Relaxed structures from a DFT study of interstitial Si at the Si core of the basal 90° Shockley partial in SiC (P63mc)

They can include metastable forms and reference structures, such as a clean host or a free molecule. Learned potentials proposed many of the starting structures, and made any amorphous part.

The defect in the dipole's cell (C448Si449, charge -2), relaxed in r2SCAN:
897
Lattice="19.5527 -20.1928 -1.5565 17.7566 20.1928 1.5522 0 0 12.3107" pbc="T T T"
Si 8.975 -2.391 -0.184
C 8.891 -5.509 -0.063
C 17.596 -17.967 -0.008
Si 19.377 -17.346 -0.006
C 19.459 -15.451 -0.008
Si 15.936 -14.805 -0.01
Si 21.244 -14.827 -0.01
C 15.968 -12.911 -0.009
C 21.283 -12.925 -0.011
Si 14.201 -12.287 -0.01
Si 19.51 -12.293 -0.01
Si 24.852 -12.312 -0.02
C 14.201 -10.41 -0.011
C 19.517 -10.401 -0.009
C 24.864 -10.404 -0.014
Si 12.426 -9.8 -0.012
Si 17.738 -9.773 -0.009
Si 23.083 -9.757 -0.013
Si 28.439 -9.773 -0.013
C 12.408 -7.924 -0.018
C 17.713 -7.88 -0.009
C 28.459 -7.861 0.001
C 23.073 -7.845 -0.011
Si 8.883 -7.359 -0.035
Si 14.166 -7.292 -0.011
Si 19.482 -7.246 -0.008
Si 24.86 -7.191 -0.014
Si 30.255 -7.223 -0.012
C 14.123 -5.413 -0.008
C 19.42 -5.356 -0.006
C 24.823 -5.275 -0.01
C 30.295 -5.334 -0.015
Si 10.644 -4.893 -0.019
Si 5.416 -4.815 -0.022
Si 15.866 -4.755 -0.005
Si 21.185 -4.707 -0.006
Si 32.109 -4.678 -0.011
Si 26.622 -4.588 0.017
C 10.652 -3.062 -0.009
C 5.503 -2.929 -0.02
C 15.76 -2.863 0.003
C 21.037 -2.811 0.006
C 32.263 -2.79 0.014
Si 13.979 -2.26 0.004
Si 3.804 -2.24 0.01
Si 19.233 -2.199 0.004
Si 24.578 -2.098 0.037
Si 30.419 -2.073 -0.046
C 13.773 -0.372 0.028
C 19.021 -0.312 0.005
C 36.04 -0.307 -0.003
C 30.805 -0.197 -0.004
C 4.068 -0.348 0.071
Si 5.938 0.241 0.122
Si 11.983 0.224 0.071
C 26.46 -2.653 0.193
Si 27.137 0.605 0.389
Si 9.403 0.2 1.201
C 8.078 -3.032 1.363
Si 25.05 0.555 1.422
C 8.964 2.09 1.413
C 20.245 -17.982 1.536
C 22.123 -15.468 1.53
C 16.808 -15.437 1.53
Si 23.92 -14.853 1.522
Si 18.583 -14.815 1.529
C 13.322 -12.889 1.531
C 18.622 -12.917 1.528
C 23.953 -12.942 1.521
Si 16.853 -12.29 1.529
Si 22.177 -12.297 1.526
C 11.546 -10.416 1.528
C 16.856 -10.405 1.529
C 22.189 -10.396 1.527
C 27.539 -10.419 1.522
Si 9.771 -9.813 1.525
Si 15.08 -9.786 1.529
Si 20.406 -9.765 1.529
Si 25.761 -9.752 1.523
C 9.763 -7.947 1.512
C 15.057 -7.901 1.527
C 20.386 -7.865 1.53
C 25.763 -7.83 1.526
Si 11.527 -7.333 1.527
Si 16.817 -7.264 1.53
Si 22.164 -7.224 1.529
Si 27.557 -7.181 1.526
C 6.262 -5.459 1.515
C 11.506 -5.471 1.529
C 16.761 -5.378 1.533
C 22.108 -5.33 1.531
C 27.562 -5.261 1.534
Si 8.033 -4.881 1.457
Si 13.237 -4.794 1.53
Si 18.514 -4.73 1.534
Si 23.884 -4.665 1.532
Si 29.406 -4.66 1.513
C 2.911 -2.874 1.54
C 13.16 -2.903 1.541
C 18.386 -2.837 1.541
C 29.475 -2.777 1.51
Si 6.381 -2.361 1.525
Si 11.392 -2.316 1.526
Si 16.591 -2.221 1.545
Si 21.902 -2.172 1.545
Si 33.176 -2.179 1.525
C 21.65 -0.288 1.544
C 33.427 -0.285 1.527
Si 19.863 0.329 1.548
Si 35.196 0.33 1.537
Si 29.971 0.384 1.512
C 19.7 2.223 1.546
Si 5.184 2.794 1.544
Si 10.747 2.753 1.515
Si 16.139 2.819 1.547
Si 21.446 2.871 1.547
Si 31.859 2.882 1.544
C 5.25 4.694 1.536
C 10.684 4.654 1.53
C 16.058 4.709 1.543
C 21.38 4.757 1.55
C 31.92 4.775 1.547
Si 7.055 5.305 1.508
Si 12.465 5.311 1.538
Si 17.828 5.355 1.544
Si 28.421 5.449 1.548
C 7.077 7.224 1.526
C 12.443 7.218 1.539
C 17.793 7.249 1.543
C 28.421 7.319 1.546
Si 10.655 7.847 1.536
Si 16.01 7.867 1.542
Si 21.335 7.891 1.546
C 10.664 9.757 1.54
C 16.01 9.759 1.541
C 21.327 9.768 1.543
C 26.642 9.775 1.54
Si 14.233 10.397 1.541
Si 19.558 10.396 1.542
Si 24.867 10.381 1.541
C 24.867 12.249 1.535
C 14.263 12.298 1.543
C 19.577 12.285 1.542
Si 16.048 12.927 1.543
Si 21.351 12.898 1.54
C 16.117 14.817 1.546
C 21.399 14.778 1.541
Si 17.907 15.447 1.547
C 23.724 -2.773 1.555
Si 27.68 -2.074 1.595
C 11.15 -0.426 1.591
C 1.366 -0.319 1.552
C 16.37 -0.335 1.562
Si 3.164 0.3 1.568
Si 14.555 0.28 1.585
C 3.361 2.192 1.552
C 14.369 2.173 1.551
C 30.084 2.287 1.567
C 24.883 2.413 1.556
Si 26.646 3.011 1.611
C 26.649 4.865 1.583
Si 23.133 5.415 1.558
C 23.109 7.293 1.552
Si 26.647 7.912 1.551
C 18.038 17.342 1.555
Si 16.289 17.989 1.554
C 28.167 -0.218 1.711
C 6.752 -0.526 1.758
C 8.281 -0.532 2.473
Si 8.811 -2.362 2.906
Si 8.883 -7.345 3.046
C 8.88 -5.484 3.02
Si 10.618 -4.838 3.05
Si 24.673 -2.112 3.046
Si 30.437 -2.122 3.042
C 30.837 -0.255 3.027
C 24.375 -0.229 3.011
Si 7.94 2.716 2.972
C 7.953 4.637 3.025
C 17.585 -17.968 3.069
Si 19.371 -17.346 3.071
C 19.455 -15.451 3.069
Si 15.946 -14.792 3.07
Si 21.241 -14.826 3.067
C 15.974 -12.904 3.069
C 21.281 -12.923 3.065
Si 14.204 -12.288 3.071
Si 19.508 -12.293 3.067
Si 24.854 -12.312 3.057
C 14.203 -10.412 3.069
C 19.517 -10.4 3.068
C 24.866 -10.4 3.062
Si 12.428 -9.805 3.067
Si 17.737 -9.774 3.068
Si 23.084 -9.754 3.065
Si 28.435 -9.762 3.059
C 12.414 -7.934 3.061
C 17.714 -7.88 3.069
C 23.075 -7.843 3.067
C 28.449 -7.836 3.066
Si 14.168 -7.293 3.064
Si 19.484 -7.245 3.069
Si 24.862 -7.191 3.066
Si 30.248 -7.211 3.067
C 14.125 -5.414 3.065
C 19.423 -5.356 3.072
C 24.831 -5.281 3.067
C 30.282 -5.302 3.072
Si 5.417 -4.821 3.064
Si 15.864 -4.753 3.071
Si 21.189 -4.707 3.072
Si 32.109 -4.702 3.062
Si 26.634 -4.608 3.067
C 5.51 -2.943 3.072
C 10.575 -2.943 3.056
C 15.751 -2.86 3.078
C 21.049 -2.816 3.079
C 32.219 -2.809 3.068
C 26.574 -2.679 3.072
Si 3.801 -2.25 3.079
Si 13.967 -2.254 3.086
Si 19.239 -2.202 3.079
C 3.986 -0.352 3.11
C 13.684 -0.371 3.141
C 19.018 -0.317 3.079
C 36.042 -0.306 3.084
Si 5.772 0.238 3.146
Si 0.526 0.318 3.098
Si 17.226 0.308 3.089
Si 32.584 0.349 3.054
Si 22.53 0.362 3.056
C 6.072 2.128 3.067
C 11.654 2.114 3.086
C 17.052 2.202 3.084
C 32.716 2.25 3.082
C 22.332 2.252 3.086
Si 2.493 2.828 3.094
Si 13.443 2.778 3.089
Si 18.807 2.843 3.082
Si 24.051 2.939 3.106
Si 34.488 2.862 3.079
Si 29.275 2.991 3.094
C 13.37 4.676 3.08
C 18.727 4.731 3.082
C 24.014 4.813 3.106
C 29.294 4.849 3.088
Si 9.756 5.275 3.064
Si 15.15 5.332 3.082
Si 20.488 5.377 3.085
Si 31.066 5.425 3.084
Si 25.771 5.454 3.112
C 9.757 7.2 3.073
C 15.12 7.233 3.081
C 20.456 7.265 3.084
C 25.761 7.32 3.095
Si 7.976 7.859 3.068
Si 13.332 7.854 3.079
Si 18.678 7.878 3.082
Si 23.988 7.908 3.089
Si 29.306 7.909 3.085
C 13.337 9.755 3.08
C 18.673 9.763 3.081
C 23.981 9.774 3.081
Si 11.56 10.409 3.08
Si 16.9 10.396 3.08
Si 22.211 10.391 3.081
C 11.587 12.32 3.086
C 16.929 12.291 3.08
C 22.22 12.271 3.079
Si 13.38 12.945 3.081
Si 18.706 12.916 3.081
Si 23.993 12.866 3.073
C 13.44 14.838 3.083
C 18.77 14.803 3.084
Si 20.551 15.425 3.083
Si 15.244 15.465 3.085
C 15.388 17.357 3.099
Si 18.935 17.976 3.094
Si 11.811 0.215 3.187
C 27.517 2.385 3.151
Si 27.88 0.568 3.429
Si 8.341 0.21 4.293
C 8.064 -3.012 4.497
Si 29.983 0.528 4.478
C 8.795 2.077 4.503
C 20.24 -17.981 4.609
C 22.121 -15.467 4.604
C 16.805 -15.44 4.609
Si 23.919 -14.852 4.596
Si 18.581 -14.816 4.609
C 13.319 -12.898 4.61
C 18.621 -12.918 4.607
C 23.953 -12.941 4.595
Si 16.852 -12.29 4.609
Si 22.177 -12.297 4.602
C 11.547 -10.418 4.606
C 16.856 -10.405 4.608
C 22.189 -10.396 4.604
C 27.538 -10.419 4.594
Si 9.772 -9.815 4.601
Si 15.079 -9.785 4.607
Si 20.406 -9.764 4.606
Si 25.761 -9.753 4.601
C 9.764 -7.95 4.585
C 15.056 -7.899 4.605
C 20.389 -7.863 4.608
C 25.763 -7.829 4.606
Si 11.526 -7.331 4.591
Si 16.817 -7.264 4.607
Si 22.168 -7.221 4.608
Si 27.555 -7.181 4.605
C 6.263 -5.465 4.597
C 11.504 -5.465 4.583
C 16.759 -5.379 4.609
C 22.118 -5.323 4.61
C 27.548 -5.253 4.614
Si 8.024 -4.873 4.556
Si 13.243 -4.805 4.604
Si 18.512 -4.731 4.61
Si 23.904 -4.661 4.609
Si 29.359 -4.61 4.595
C 2.918 -2.869 4.62
C 13.174 -2.925 4.614
C 18.379 -2.839 4.61
C 23.794 -2.76 4.603
C 29.368 -2.637 4.582
Si 11.411 -2.37 4.626
Si 6.385 -2.302 4.609
Si 16.589 -2.222 4.616
Si 21.929 -2.171 4.606
Si 33.169 -2.182 4.591
Si 27.377 -2.061 4.644
C 1.385 -0.319 4.645
C 16.381 -0.336 4.624
C 21.667 -0.29 4.587
C 33.392 -0.288 4.609
Si 14.579 0.282 4.64
Si 19.869 0.327 4.606
Si 35.18 0.331 4.618
Si 25.103 0.393 4.602
C 3.376 2.186 4.636
C 14.384 2.175 4.623
C 19.7 2.221 4.619
C 24.941 2.295 4.634
C 30.136 2.386 4.629
Si 10.677 2.681 4.598
Si 5.205 2.78 4.628
Si 16.146 2.822 4.621
Si 21.445 2.868 4.621
Si 31.889 2.924 4.623
C 10.651 4.613 4.609
C 5.257 4.684 4.615
C 16.061 4.711 4.619
C 21.378 4.755 4.623
C 26.65 4.843 4.65
C 31.938 4.802 4.623
Si 7.062 5.291 4.587
Si 12.447 5.291 4.615
Si 17.83 5.356 4.62
Si 23.128 5.422 4.63
Si 28.42 5.44 4.637
C 7.078 7.215 4.603
C 12.434 7.208 4.616
C 17.794 7.25 4.62
C 23.106 7.297 4.626
C 28.421 7.312 4.627
Si 10.651 7.849 4.612
Si 16.011 7.867 4.618
Si 21.334 7.893 4.622
Si 26.647 7.912 4.629
C 10.659 9.761 4.615
C 16.011 9.759 4.618
C 21.326 9.769 4.62
C 26.642 9.774 4.618
Si 14.234 10.398 4.617
Si 19.558 10.396 4.62
Si 24.868 10.384 4.618
C 14.266 12.299 4.617
C 19.578 12.284 4.619
C 24.868 12.254 4.612
Si 16.052 12.925 4.619
Si 21.351 12.897 4.619
C 16.12 14.815 4.621
C 21.4 14.776 4.62
Si 17.911 15.448 4.624
C 18.044 17.344 4.634
Si 16.295 17.99 4.629
C 6.6 -0.406 4.688
Si 3.193 0.295 4.669
Si 26.658 2.98 4.675
C 11.018 -0.54 4.836
C 26.879 -0.22 4.782
C 9.48 -0.559 5.514
Si 8.975 -2.391 5.972
C 17.587 -17.969 6.146
Si 19.372 -17.348 6.149
C 19.457 -15.453 6.147
Si 15.935 -14.806 6.149
Si 21.242 -14.828 6.144
C 15.968 -12.912 6.147
C 21.282 -12.926 6.141
Si 14.201 -12.29 6.149
Si 19.509 -12.294 6.144
Si 24.852 -12.313 6.134
C 14.201 -10.411 6.145
C 19.517 -10.401 6.144
C 24.864 -10.404 6.138
Si 12.426 -9.801 6.144
Si 17.738 -9.774 6.146
Si 23.083 -9.757 6.143
Si 28.439 -9.775 6.13
C 12.408 -7.924 6.138
C 17.713 -7.88 6.145
C 28.458 -7.861 6.129
C 23.074 -7.846 6.147
Si 8.884 -7.359 6.121
Si 14.166 -7.292 6.144
Si 19.482 -7.246 6.146
Si 24.861 -7.195 6.15
Si 30.25 -7.219 6.126
C 8.891 -5.509 6.093
C 14.123 -5.413 6.147
C 19.421 -5.357 6.147
C 30.286 -5.309 6.115
Si 10.644 -4.893 6.137
Si 5.416 -4.815 6.134
Si 15.865 -4.755 6.149
Si 21.185 -4.708 6.145
Si 32.111 -4.7 6.129
C 10.652 -3.062 6.147
C 5.504 -2.93 6.137
C 21.031 -2.814 6.128
C 32.232 -2.798 6.113
Si 19.23 -2.201 6.142
Si 30.452 -2.113 6.084
C 19.02 -0.314 6.149
C 24.218 -0.252 6.114
C 30.679 -0.219 6.08
Si 22.469 0.354 6.135
Si 32.518 0.361 6.127
C 11.681 2.116 6.141
Si 7.952 2.72 6.09
C 7.957 4.64 6.125
Si 9.756 5.278 6.143
C 9.757 7.202 6.149
Si 7.976 7.859 6.143
C 24.829 -5.279 6.157
Si 26.639 -4.622 6.181
C 15.758 -2.863 6.157
C 26.584 -2.699 6.195
Si 13.978 -2.26 6.159
Si 3.806 -2.241 6.166
Si 24.633 -2.111 6.175
C 13.771 -0.372 6.183
C 4.07 -0.348 6.228
C 36.036 -0.306 6.151
Si 11.982 0.224 6.226
Si 0.514 0.319 6.168
Si 17.217 0.308 6.164
C 6.103 2.137 6.184
C 17.048 2.202 6.162
C 22.324 2.253 6.155
C 32.705 2.251 6.16
C 27.493 2.376 6.227
Si 2.488 2.831 6.168
Si 13.455 2.79 6.153
Si 18.805 2.842 6.158
Si 24.05 2.94 6.157
Si 29.264 2.933 6.19
Si 34.483 2.859 6.162
C 13.375 4.682 6.154
C 18.726 4.73 6.159
C 24.013 4.812 6.159
C 29.287 4.813 6.175
Si 15.153 5.335 6.156
Si 20.487 5.377 6.159
Si 25.773 5.447 6.182
Si 31.059 5.411 6.167
C 15.121 7.234 6.157
C 20.455 7.266 6.16
C 25.761 7.315 6.168
Si 13.333 7.853 6.153
Si 18.678 7.878 6.159
Si 23.989 7.906 6.163
Si 29.306 7.908 6.165
C 13.338 9.754 6.153
C 18.673 9.763 6.159
C 23.982 9.773 6.157
Si 11.56 10.406 6.153
Si 16.901 10.395 6.157
Si 22.211 10.39 6.158
C 11.589 12.316 6.153
C 16.93 12.29 6.157
C 22.22 12.269 6.157
Si 13.383 12.94 6.155
Si 18.708 12.916 6.159
Si 23.994 12.863 6.153
C 13.443 14.834 6.154
C 18.772 14.804 6.16
Si 20.553 15.428 6.161
Si 15.248 15.461 6.157
C 15.378 17.357 6.159
Si 18.943 17.977 6.172
Si 5.939 0.241 6.278
Si 27.164 0.559 6.511
Si 9.403 0.2 7.357
C 8.078 -3.032 7.519
Si 8.033 -4.882 7.613
C 29.578 -2.782 7.623
Si 27.865 -2.006 7.59
Si 25.055 0.548 7.58
C 8.964 2.09 7.568
C 20.242 -17.983 7.689
C 22.122 -15.469 7.685
C 16.807 -15.44 7.686
Si 23.92 -14.854 7.676
Si 18.581 -14.816 7.685
C 13.322 -12.897 7.687
C 18.622 -12.918 7.683
C 23.953 -12.944 7.675
Si 16.852 -12.293 7.685
Si 22.176 -12.301 7.679
C 11.547 -10.419 7.684
C 16.856 -10.406 7.684
C 22.186 -10.404 7.679
C 27.542 -10.42 7.674
Si 9.772 -9.815 7.68
Si 15.08 -9.787 7.684
Si 20.404 -9.768 7.683
Si 25.761 -9.763 7.677
C 9.764 -7.948 7.667
C 15.057 -7.902 7.682
C 20.381 -7.869 7.684
C 25.763 -7.848 7.683
Si 11.527 -7.333 7.682
Si 16.817 -7.265 7.685
Si 22.158 -7.232 7.686
Si 27.57 -7.226 7.671
C 6.262 -5.459 7.671
C 11.506 -5.471 7.685
C 16.761 -5.378 7.687
C 22.099 -5.338 7.687
C 27.589 -5.337 7.668
Si 13.237 -4.794 7.686
Si 18.514 -4.731 7.687
Si 23.876 -4.676 7.694
Si 29.419 -4.676 7.674
C 2.91 -2.874 7.695
C 13.161 -2.903 7.698
C 18.388 -2.836 7.689
C 23.662 -2.778 7.652
Si 6.38 -2.361 7.681
Si 11.393 -2.316 7.681
Si 16.592 -2.221 7.697
Si 21.866 -2.173 7.664
Si 33.199 -2.186 7.655
C 11.15 -0.426 7.747
C 1.364 -0.319 7.706
C 16.37 -0.335 7.714
C 21.639 -0.285 7.679
C 33.386 -0.287 7.661
Si 3.163 0.3 7.723
Si 14.555 0.28 7.738
Si 19.856 0.331 7.69
Si 35.175 0.33 7.683
Si 29.965 0.394 7.704
C 3.361 2.192 7.707
C 14.369 2.173 7.705
C 19.696 2.225 7.695
C 30.092 2.283 7.725
C 24.884 2.404 7.711
Si 5.184 2.794 7.699
Si 10.747 2.753 7.67
Si 16.139 2.819 7.701
Si 21.44 2.878 7.691
Si 31.858 2.882 7.711
C 5.25 4.694 7.69
C 10.684 4.653 7.685
C 16.058 4.709 7.697
C 21.377 4.761 7.697
C 31.921 4.773 7.704
C 26.65 4.86 7.728
Si 7.055 5.305 7.663
Si 12.465 5.31 7.694
Si 17.828 5.355 7.698
Si 23.133 5.415 7.703
Si 28.423 5.439 7.717
C 7.077 7.224 7.68
C 12.443 7.217 7.694
C 17.794 7.249 7.698
C 23.109 7.292 7.701
C 28.422 7.313 7.704
Si 10.655 7.846 7.69
Si 16.011 7.866 7.697
Si 21.336 7.891 7.699
Si 26.648 7.909 7.706
C 10.663 9.755 7.691
C 16.01 9.757 7.696
C 21.327 9.767 7.697
C 26.643 9.773 7.695
Si 14.234 10.394 7.693
Si 19.558 10.396 7.697
Si 24.868 10.38 7.696
C 24.867 12.249 7.69
C 14.266 12.294 7.691
C 19.578 12.285 7.698
Si 16.051 12.924 7.695
Si 21.351 12.897 7.696
C 16.121 14.814 7.694
C 21.4 14.778 7.697
Si 17.911 15.446 7.699
C 18.044 17.341 7.702
Si 16.299 17.99 7.694
C 28.204 -0.178 7.822
Si 26.643 3.004 7.765
C 6.752 -0.526 7.914
C 8.281 -0.532 8.629
Si 8.811 -2.362 9.062
Si 7.94 2.716 9.127
C 17.588 -17.968 9.224
Si 19.371 -17.346 9.226
C 19.456 -15.452 9.224
Si 15.939 -14.801 9.226
Si 21.241 -14.827 9.222
C 15.974 -12.909 9.225
C 21.282 -12.925 9.22
Si 14.204 -12.292 9.226
Si 19.509 -12.294 9.222
Si 24.854 -12.316 9.213
C 14.203 -10.414 9.224
C 19.516 -10.402 9.223
C 24.864 -10.408 9.218
Si 12.429 -9.805 9.221
Si 17.737 -9.775 9.223
Si 23.075 -9.771 9.221
Si 28.439 -9.771 9.218
C 12.415 -7.934 9.216
C 17.712 -7.881 9.224
C 23.055 -7.873 9.223
C 28.456 -7.853 9.226
Si 8.883 -7.346 9.201
Si 14.169 -7.293 9.22
Si 19.48 -7.248 9.224
Si 24.836 -7.236 9.224
Si 30.258 -7.227 9.216
C 8.88 -5.485 9.176
C 14.126 -5.414 9.22
C 19.418 -5.358 9.226
C 24.789 -5.356 9.227
C 30.312 -5.335 9.21
Si 5.416 -4.821 9.22
Si 10.618 -4.838 9.205
Si 15.865 -4.753 9.227
Si 26.634 -4.835 9.23
Si 21.182 -4.71 9.225
Si 32.139 -4.716 9.211
C 5.508 -2.943 9.228
C 10.575 -2.943 9.212
C 15.757 -2.859 9.234
C 21.039 -2.814 9.226
C 32.343 -2.843 9.176
Si 26.535 -2.633 9.208
Si 3.798 -2.25 9.235
Si 13.97 -2.253 9.241
Si 19.234 -2.199 9.23
Si 30.595 -2.183 9.155
Si 24.409 -2.025 9.188
C 19.014 -0.313 9.229
C 30.843 -0.312 9.17
C 36.029 -0.306 9.229
C 24.269 -0.154 9.168
Si 0.518 0.317 9.248
Si 17.224 0.309 9.242
Si 32.56 0.344 9.226
Si 22.47 0.4 9.204
C 6.072 2.128 9.222
C 11.655 2.114 9.241
C 17.05 2.203 9.237
C 32.712 2.243 9.241
C 22.303 2.279 9.236
Si 2.491 2.827 9.248
Si 13.444 2.778 9.245
Si 18.805 2.845 9.235
Si 34.479 2.858 9.24
C 7.953 4.637 9.18
C 13.371 4.675 9.235
C 18.727 4.732 9.236
C 29.295 4.821 9.249
Si 9.756 5.274 9.219
Si 15.151 5.331 9.237
Si 20.488 5.379 9.238
Si 31.061 5.411 9.248
C 9.758 7.199 9.228
C 15.121 7.232 9.236
C 20.456 7.267 9.238
C 25.761 7.316 9.248
Si 7.978 7.858 9.223
Si 13.333 7.854 9.235
Si 18.679 7.878 9.236
Si 23.988 7.906 9.242
Si 29.307 7.905 9.242
C 13.338 9.755 9.234
C 18.672 9.764 9.236
C 23.981 9.772 9.235
Si 11.559 10.406 9.229
Si 16.9 10.396 9.235
Si 22.211 10.39 9.236
C 11.585 12.317 9.225
C 16.927 12.292 9.236
C 22.22 12.27 9.235
Si 13.381 12.938 9.227
Si 18.705 12.916 9.237
Si 23.993 12.865 9.229
C 13.447 14.828 9.219
C 18.769 14.804 9.239
Si 20.55 15.425 9.238
Si 15.25 15.461 9.23
C 15.4 17.356 9.22
Si 18.933 17.976 9.247
C 3.984 -0.352 9.265
C 13.686 -0.371 9.296
Si 5.772 0.238 9.301
Si 11.813 0.215 9.342
C 27.49 2.392 9.292
Si 29.274 2.936 9.288
Si 24.031 2.957 9.252
C 24.007 4.825 9.251
Si 25.772 5.448 9.264
Si 27.847 0.569 9.579
Si 8.341 0.21 10.449
C 9.765 -7.95 10.74
Si 11.527 -7.331 10.746
C 11.505 -5.465 10.738
Si 8.024 -4.873 10.711
Si 29.42 -4.643 10.747
C 8.063 -3.012 10.651
C 29.791 -2.825 10.669
C 21.638 -0.281 10.746
Si 29.839 0.209 10.69
C 8.795 2.077 10.658
Si 7.063 5.291 10.742
C 20.242 -17.98 10.764
C 22.122 -15.467 10.76
C 16.811 -15.435 10.765
Si 23.919 -14.852 10.752
Si 18.584 -14.814 10.764
C 13.32 -12.899 10.765
C 18.623 -12.916 10.763
C 23.953 -12.943 10.752
Si 16.853 -12.292 10.763
Si 22.176 -12.301 10.759
C 11.547 -10.418 10.76
C 16.856 -10.405 10.763
C 22.186 -10.403 10.763
C 27.541 -10.422 10.754
Si 9.772 -9.815 10.755
Si 15.08 -9.785 10.761
Si 20.404 -9.767 10.762
Si 25.761 -9.761 10.759
C 15.056 -7.899 10.761
C 20.382 -7.867 10.764
C 25.764 -7.845 10.764
Si 16.817 -7.264 10.763
Si 22.16 -7.229 10.762
Si 27.566 -7.205 10.785
C 6.262 -5.465 10.752
C 16.76 -5.378 10.765
C 22.104 -5.332 10.764
C 27.574 -5.299 10.806
Si 13.244 -4.805 10.76
Si 18.513 -4.73 10.767
Si 23.884 -4.669 10.757
C 2.911 -2.868 10.776
C 13.176 -2.925 10.769
C 18.387 -2.836 10.771
C 23.708 -2.759 10.783
Si 11.412 -2.37 10.782
Si 6.384 -2.302 10.763
Si 16.594 -2.221 10.774
Si 21.883 -2.168 10.777
Si 33.175 -2.187 10.771
C 6.599 -0.406 10.843
C 1.379 -0.32 10.797
C 16.385 -0.334 10.781
C 33.4 -0.287 10.768
Si 3.19 0.295 10.822
Si 14.581 0.282 10.796
Si 19.853 0.332 10.765
Si 35.178 0.329 10.773
Si 24.996 0.478 10.766
C 3.375 2.186 10.79
C 14.385 2.175 10.779
C 19.69 2.225 10.776
C 30.121 2.293 10.803
C 24.89 2.354 10.791
Si 10.678 2.681 10.754
Si 5.204 2.78 10.783
Si 16.147 2.822 10.777
Si 21.431 2.88 10.778
Si 31.852 2.882 10.788
Si 26.641 2.973 10.827
C 10.652 4.613 10.764
C 5.257 4.684 10.77
C 16.063 4.711 10.775
C 21.374 4.764 10.78
C 26.646 4.842 10.807
C 31.935 4.783 10.779
Si 12.448 5.291 10.771
Si 17.831 5.356 10.776
Si 23.126 5.428 10.784
Si 28.421 5.43 10.79
C 7.08 7.215 10.758
C 12.436 7.207 10.771
C 17.795 7.25 10.776
C 23.105 7.3 10.781
C 28.421 7.308 10.781
Si 10.653 7.848 10.767
Si 16.012 7.867 10.774
Si 21.333 7.894 10.778
Si 26.649 7.909 10.784
C 10.663 9.758 10.769
C 16.01 9.759 10.774
C 21.325 9.77 10.775
C 26.642 9.772 10.773
Si 14.233 10.399 10.772
Si 19.556 10.396 10.775
Si 24.868 10.382 10.773
C 14.262 12.301 10.772
C 19.576 12.285 10.775
C 24.868 12.253 10.767
Si 16.048 12.928 10.774
Si 21.35 12.897 10.774
C 16.115 14.819 10.775
C 21.398 14.777 10.775
Si 17.907 15.449 10.778
C 18.037 17.345 10.785
Si 16.286 17.989 10.78
C 28.958 -1.571 11.026
C 11.019 -0.54 10.991
C 26.717 -0.014 10.972
Si 27.221 -1.767 11.082
C 9.48 -0.56 11.669
Si 7.951 2.72 12.245
C 24.175 -0.233 12.282
Si 0.515 0.319 12.324
Si 17.218 0.309 12.325
Si 22.442 0.364 12.3
Si 32.562 0.377 12.308
C 6.102 2.137 12.339
C 11.681 2.116 12.297
C 17.048 2.202 12.32
C 22.31 2.261 12.314
C 32.727 2.262 12.321
Si 2.489 2.831 12.323
Si 13.456 2.79 12.309
Si 18.805 2.842 12.318
Si 29.274 2.92 12.32
Si 34.489 2.866 12.317
Si 24.03 2.963 12.32
C 7.957 4.64 12.28
C 13.376 4.682 12.31
C 18.727 4.731 12.317
C 24.006 4.828 12.323
C 29.287 4.812 12.328
Si 9.757 5.278 12.299
Si 15.153 5.335 12.312
Si 20.488 5.378 12.32
Si 25.772 5.447 12.339
Si 31.056 5.406 12.314
C 9.759 7.202 12.305
C 15.122 7.234 12.312
C 20.456 7.267 12.318
C 25.761 7.316 12.325
Si 7.978 7.858 12.3
Si 13.334 7.854 12.309
Si 18.678 7.879 12.316
Si 23.988 7.905 12.321
Si 29.307 7.907 12.317
C 13.339 9.754 12.31
C 18.672 9.764 12.314
C 23.981 9.772 12.313
Si 11.561 10.405 12.311
Si 16.899 10.397 12.313
Si 22.21 10.39 12.314
C 11.588 12.312 12.314
C 16.926 12.293 12.313
C 22.22 12.269 12.312
Si 13.38 12.943 12.316
Si 18.705 12.917 12.314
Si 23.993 12.863 12.308
C 13.444 14.834 12.319
C 18.768 14.805 12.317
Si 20.55 15.428 12.317
Si 15.245 15.465 12.318
C 15.388 17.357 12.323
Si 18.934 17.977 12.329
C 27.492 2.404 12.401
